Relaxed structures: P21/m TiS3(001) on P2/c InNbO4(010)

3 cells of TiS3(001) on 2 of InNbO4(010), with [100] along [100]; the film is strained by +1.0% and −3.0% in the plane and +0.6% along its normal. The learned potential PET-MAD placed the film on the substrate, for up to three pairs of terminations. DFT then relaxed up to 6 Å on each side of the interface, with the rest of the substrate held and the rest of the film rigid, and the same atoms of each slab alone.

The interface (16 In, 16 Nb, 64 O, 54 S and 18 Ti atoms), relaxed in r2SCAN+rVV10:
168
Lattice="4.8492 0 0 0.1839 10.2909 0 0 0 61.44" pbc="T T F"
O 3.589 0.301 6.878
O 1.299 2.284 6.881
O 3.681 5.447 6.878
O 1.391 7.429 6.881
In 4.914 3.867 7.465
In 5.006 9.013 7.465
Nb 2.443 1.291 7.972
Nb 2.535 6.437 7.972
O 3.533 2.829 8.536
O 1.451 4.896 8.536
O 3.625 7.975 8.536
O 1.543 10.042 8.536
O 3.486 0.286 9.676
O 1.409 2.29 9.676
O 3.578 5.431 9.676
O 1.501 7.436 9.676
Nb 2.494 3.861 10.165
Nb 2.586 9.007 10.165
In 0.023 1.287 10.915
In 0.115 6.433 10.915
O 3.738 3.071 11.321
O 1.246 4.646 11.321
O 3.83 8.217 11.321
O 1.338 9.791 11.321
O 3.691 0.507 12.66
O 1.204 2.065 12.66
O 3.783 5.653 12.66
O 1.296 7.211 12.66
In 0.069 3.859 13.032
In 0.161 9.005 13.032
Nb 2.448 1.286 13.839
Nb 2.539 6.432 13.839
O 3.522 2.887 14.284
O 1.465 4.831 14.284
O 3.614 8.032 14.284
O 1.557 9.977 14.284
O 3.476 0.314 15.459
O 1.419 2.259 15.459
O 3.568 5.46 15.459
O 1.511 7.404 15.459
Nb 2.494 3.859 15.904
Nb 2.585 9.005 15.904
In 0.023 1.286 16.711
In 0.115 6.432 16.711
O 3.737 3.08 17.082
O 1.25 4.638 17.082
O 3.829 8.226 17.082
O 1.342 9.784 17.082
O 3.691 0.507 18.444
O 1.204 2.065 18.444
O 3.783 5.653 18.444
O 1.296 7.211 18.444
In 0.069 3.859 18.815
In 0.161 9.005 18.815
Nb 2.448 1.286 19.622
Nb 2.539 6.432 19.622
O 3.522 2.887 20.067
O 1.465 4.831 20.067
O 3.614 8.032 20.067
O 1.557 9.977 20.067
O 3.476 0.314 21.242
O 1.419 2.259 21.242
O 3.568 5.46 21.242
O 1.511 7.404 21.242
Nb 2.494 3.859 21.687
Nb 2.585 9.005 21.687
In 0.023 1.286 22.494
In 0.115 6.432 22.494
O 3.737 3.08 22.866
O 1.25 4.638 22.866
O 3.829 8.226 22.866
O 1.342 9.784 22.866
O 3.691 0.492 24.202
O 1.21 2.069 24.201
O 3.783 5.651 24.214
O 1.293 7.215 24.219
In 0.078 3.861 24.6
In 5.009 9.002 24.609
Nb 2.45 1.281 25.368
Nb 2.543 6.435 25.383
O 3.54 2.857 25.824
O 1.478 4.843 25.843
O 3.598 8.026 25.848
O 1.544 9.998 25.853
O 3.498 0.256 26.99
O 1.415 2.306 26.973
O 3.614 5.424 26.994
O 1.472 7.437 27.022
Nb 2.514 3.863 27.504
Nb 2.58 8.993 27.531
In 0.042 1.282 28.08
In 0.12 6.404 28.191
O 3.679 2.899 28.585
O 1.383 4.797 28.644
O 3.72 8.028 28.646
O 1.449 9.986 28.642
S 4.643 5.814 31.166
S 4.675 2.298 31.338
S 2.645 2.418 31.399
S 4.792 9.222 31.373
S 2.762 9.276 31.407
S 2.626 5.864 31.479
Ti 3.706 4.089 32.84
Ti 3.633 0.658 32.876
Ti 3.756 7.549 32.858
S 1.21 0.668 33.799
S 1.272 4.1 33.776
S 1.329 7.533 33.791
S 3.668 2.397 34.631
S 3.74 5.807 34.616
S 3.786 9.24 34.648
Ti 1.241 2.384 35.562
Ti 1.302 5.814 35.562
Ti 1.363 9.245 35.562
S 2.227 0.626 37.052
S 0.201 0.72 37.065
S 2.288 4.056 37.052
S 0.262 4.15 37.065
S 2.349 7.486 37.052
S 0.324 7.58 37.065
S 3.563 2.344 40.131
S 3.624 5.774 40.131
S 3.686 9.205 40.131
S 1.538 2.419 40.158
S 1.599 5.849 40.158
S 1.66 9.28 40.158
Ti 2.528 0.667 41.64
Ti 2.589 4.098 41.64
Ti 2.65 7.528 41.64
S 0.102 0.669 42.574
S 0.163 4.1 42.574
S 0.225 7.53 42.574
S 2.558 2.382 43.414
S 2.62 5.812 43.414
S 2.681 9.242 43.414
Ti 0.136 2.384 44.349
Ti 0.197 5.814 44.349
Ti 0.258 9.245 44.349
S 1.121 0.626 45.839
S 1.183 4.056 45.839
S 1.244 7.486 45.839
S 3.945 0.72 45.852
S 4.006 4.15 45.852
S 4.067 7.58 45.852
S 2.458 2.344 48.919
S 0.432 2.419 48.945
S 0.494 5.849 48.945
S 2.519 5.774 48.919
S 2.58 9.205 48.919
S 0.555 9.28 48.945
Ti 1.423 0.667 50.428
Ti 1.484 4.098 50.428
Ti 1.545 7.528 50.428
S 3.848 0.666 51.357
S 3.909 4.096 51.357
S 3.97 7.526 51.357
S 1.454 2.381 52.186
S 1.515 5.811 52.186
S 1.576 9.242 52.186
Ti 3.879 2.382 53.121
Ti 3.94 5.813 53.121
Ti 4.001 9.243 53.121
S 4.856 0.632 54.615
S 2.832 0.7 54.607
S 2.893 4.13 54.607
S 4.917 4.062 54.615
S 4.979 7.493 54.615
S 2.954 7.56 54.607

The strained slab of P21/m TiS3(001) alone (54 S and 18 Ti atoms), relaxed in r2SCAN+rVV10:
72
Lattice="4.8492 0 0 0.1839 10.2909 0 0 0 38.4" pbc="T T F"
S 2.658 2.409 7.571
S 4.692 2.351 7.563
S 2.719 5.838 7.571
S 4.753 5.781 7.562
S 4.816 9.211 7.566
S 2.783 9.269 7.568
Ti 3.648 0.665 9.063
Ti 3.709 4.095 9.063
Ti 3.77 7.525 9.062
S 1.222 0.665 9.995
S 1.284 4.095 9.995
S 1.345 7.525 9.995
S 3.679 2.38 10.836
S 3.74 5.81 10.836
S 3.801 9.24 10.836
Ti 1.253 2.379 11.768
Ti 1.315 5.809 11.768
Ti 1.376 9.239 11.768
S 2.239 0.621 13.258
S 0.214 0.715 13.271
S 0.275 4.145 13.271
S 2.301 4.051 13.258
S 2.362 7.481 13.258
S 0.336 7.575 13.271
S 3.576 2.339 16.337
S 3.637 5.769 16.337
S 3.698 9.2 16.337
S 1.55 2.414 16.364
S 1.612 5.844 16.364
S 1.673 9.274 16.364
Ti 2.541 0.662 17.846
Ti 2.602 4.092 17.846
Ti 2.663 7.523 17.846
S 0.115 0.664 18.78
S 0.176 4.094 18.78
S 0.237 7.525 18.78
S 2.571 2.377 19.62
S 2.632 5.807 19.62
S 2.694 9.237 19.62
Ti 0.148 2.379 20.555
Ti 0.21 5.809 20.555
Ti 0.271 9.239 20.555
S 1.134 0.621 22.045
S 1.196 4.051 22.045
S 1.257 7.481 22.045
S 3.958 0.715 22.058
S 4.019 4.145 22.058
S 4.08 7.575 22.058
S 2.471 2.339 25.125
S 2.532 5.769 25.125
S 2.593 9.2 25.125
S 0.445 2.414 25.151
S 0.506 5.844 25.151
S 0.568 9.274 25.151
Ti 1.435 0.662 26.634
Ti 1.496 4.092 26.634
Ti 1.558 7.523 26.634
S 3.861 0.661 27.563
S 3.922 4.091 27.563
S 3.983 7.521 27.563
S 1.466 2.376 28.392
S 1.527 5.806 28.392
S 1.589 9.236 28.392
Ti 3.892 2.377 29.327
Ti 3.953 5.807 29.327
Ti 4.014 9.238 29.327
S 0.02 0.627 30.821
S 2.844 0.695 30.813
S 0.081 4.057 30.821
S 2.905 4.125 30.813
S 0.142 7.488 30.821
S 2.967 7.555 30.813
